Relaxed structures: I4/mmm Ba2HfS4(001) on R-3c Ga2O3(10-11)

2 cells of Ba2HfS4(001) on 2 of Ga2O3(10-11), with [010] along [1-210]; the film is strained by +1.3% and −4.5% in the plane and +1.1% along its normal. The learned potential PET-MAD placed the film on the substrate, for up to three pairs of terminations. DFT then relaxed up to 6 Å on each side of the interface, with the rest of the substrate held and the rest of the film rigid, and the same atoms of each slab alone.

The interface (12 Ba, 36 Ga, 6 Hf, 54 O and 24 S atoms), relaxed in r2SCAN+rVV10:
132
Lattice="4.9855 0 0 0 9.3991 0 0 0 56" pbc="T T F"
O 1.039 4.528 7.478
O 3.531 9.228 7.478
Ga 2.547 3.928 8.221
Ga 0.054 8.627 8.221
O 3.785 2.564 8.329
O 1.293 7.264 8.329
Ga 2.792 0.969 8.685
Ga 0.299 5.668 8.685
O 0.962 0.725 8.968
O 3.454 5.424 8.968
O 1.707 3.15 9.784
O 4.2 7.849 9.784
Ga 0.027 2.318 9.883
Ga 2.52 7.018 9.883
O 3.581 0.952 10.448
O 1.088 5.652 10.448
Ga 2.489 4.293 11.032
Ga 4.981 8.993 11.032
O 4.247 3.575 11.223
O 1.755 8.275 11.223
O 0.776 1.322 11.69
O 3.269 6.022 11.69
Ga 2.5 0.604 12.046
Ga 0.008 5.304 12.046
O 1.485 3.942 12.566
O 3.978 8.642 12.566
Ga 0 2.582 12.94
Ga 2.493 7.282 12.94
O 3.249 1.837 13.316
O 0.756 6.537 13.316
O 4.229 4.328 13.755
O 1.736 9.028 13.755
Ga 2.493 3.583 14.13
Ga 0 8.283 14.13
O 0.98 2.238 14.563
O 3.473 6.938 14.563
Ga 2.493 0.894 14.995
Ga 0 5.593 14.995
O 4.229 0.149 15.371
O 1.736 4.848 15.371
O 3.249 2.64 15.81
O 0.756 7.339 15.81
Ga 0 1.895 16.185
Ga 2.493 6.594 16.185
O 1.513 0.55 16.618
O 4.005 5.249 16.618
Ga 2.493 3.905 17.05
Ga 0 8.604 17.05
O 0.756 3.159 17.426
O 3.249 7.859 17.426
O 4.229 0.951 17.865
O 1.736 5.65 17.865
Ga 2.493 0.206 18.24
Ga 0 4.905 18.24
O 3.473 3.561 18.673
O 0.98 8.26 18.673
Ga 0 2.216 19.106
Ga 2.493 6.915 19.106
O 1.736 1.471 19.481
O 4.229 6.17 19.481
O 0.756 3.962 19.92
O 3.249 8.661 19.92
Ga 2.508 3.233 20.34
Ga 4.974 7.914 20.269
O 4 1.889 20.726
O 1.495 6.561 20.686
Ga 2.455 0.539 21.116
Ga 0.014 5.192 21.195
O 0.729 9.179 21.502
O 3.312 4.437 21.634
O 1.712 2.263 22.014
O 4.214 6.892 21.971
Ga 4.97 1.481 22.349
Ga 2.463 6.271 22.27
O 3.436 0.101 22.665
O 1.15 4.937 22.787
Ga 4.932 8.17 23.199
Ga 2.557 3.431 23.36
O 1.671 7.479 23.488
O 4.132 2.514 23.688
O 0.633 0.442 24.09
Ga 2.434 9.099 24.195
O 3.72 5.008 24.404
Ga 0.552 4.87 24.582
O 3.912 7.859 24.737
O 1.49 3.317 24.913
Ga 4.492 1.504 25.236
Ga 3.144 6.391 25.456
O 2.869 0.676 25.674
O 1.408 5.984 25.824
S 4.745 2.049 27.421
Ba 2.105 3.951 27.49
S 4.096 6.512 27.556
Ba 1.692 8.75 27.631
S 4.268 8.843 29.918
S 1.895 1.74 30.049
Hf 4.42 1.778 30.135
S 4.287 4.115 30.064
S 1.723 6.473 30.103
Hf 4.201 6.47 30.078
Ba 1.812 4.127 32.325
Ba 1.812 8.827 32.325
S 4.305 1.778 32.621
S 4.305 6.477 32.621
S 1.812 4.127 35.421
S 1.812 8.827 35.421
Ba 4.305 1.777 35.717
Ba 4.305 6.477 35.717
S 1.813 1.778 37.999
Hf 1.812 4.128 38
S 4.305 4.127 38
S 1.813 6.477 37.999
Hf 1.812 8.827 38
S 4.305 8.826 38
Ba 4.305 1.777 40.282
Ba 4.305 6.477 40.282
S 1.812 4.127 40.579
S 1.812 8.827 40.579
S 4.305 1.777 43.379
S 4.305 6.477 43.379
Ba 1.812 4.127 43.675
Ba 1.812 8.826 43.675
S 4.31 4.126 45.909
S 4.31 8.825 45.909
S 1.812 1.777 45.972
Hf 4.303 1.775 45.999
S 1.812 6.476 45.972
Hf 4.303 6.474 45.999
Ba 1.813 4.126 48.136
Ba 1.813 8.826 48.136
S 4.303 1.775 48.536
S 4.303 6.474 48.536

The strained slab of I4/mmm Ba2HfS4(001) alone (12 Ba, 6 Hf and 24 S atoms), relaxed in r2SCAN+rVV10:
42
Lattice="4.9855 0 0 0 9.3991 0 0 0 34.56" pbc="T T F"
S 4.306 1.778 6.738
S 4.306 6.477 6.738
Ba 1.817 4.127 7.114
Ba 1.817 8.827 7.114
S 1.817 1.777 9.312
Hf 4.306 1.778 9.28
S 4.316 4.127 9.341
S 1.817 6.477 9.312
Hf 4.306 6.477 9.28
S 4.316 8.827 9.341
Ba 1.815 4.127 11.604
Ba 1.815 8.827 11.604
S 4.308 1.778 11.901
S 4.308 6.478 11.901
S 1.815 4.128 14.7
S 1.815 8.827 14.7
Ba 4.308 1.778 14.996
Ba 4.308 6.477 14.996
S 1.816 1.778 17.278
Hf 1.815 4.128 17.28
S 4.308 4.127 17.279
S 1.816 6.478 17.278
Hf 1.815 8.828 17.28
S 4.308 8.827 17.279
Ba 4.308 1.778 19.562
Ba 4.308 6.477 19.562
S 1.815 4.128 19.858
S 1.815 8.827 19.858
S 4.308 1.778 22.658
S 4.308 6.477 22.658
Ba 1.815 4.127 22.954
Ba 1.815 8.827 22.954
S 4.313 4.126 25.189
S 4.313 8.825 25.189
S 1.815 1.777 25.252
Hf 4.306 1.775 25.278
S 1.815 6.476 25.252
Hf 4.306 6.474 25.278
Ba 1.816 4.127 27.416
Ba 1.816 8.826 27.416
S 4.306 1.775 27.815
S 4.306 6.475 27.815
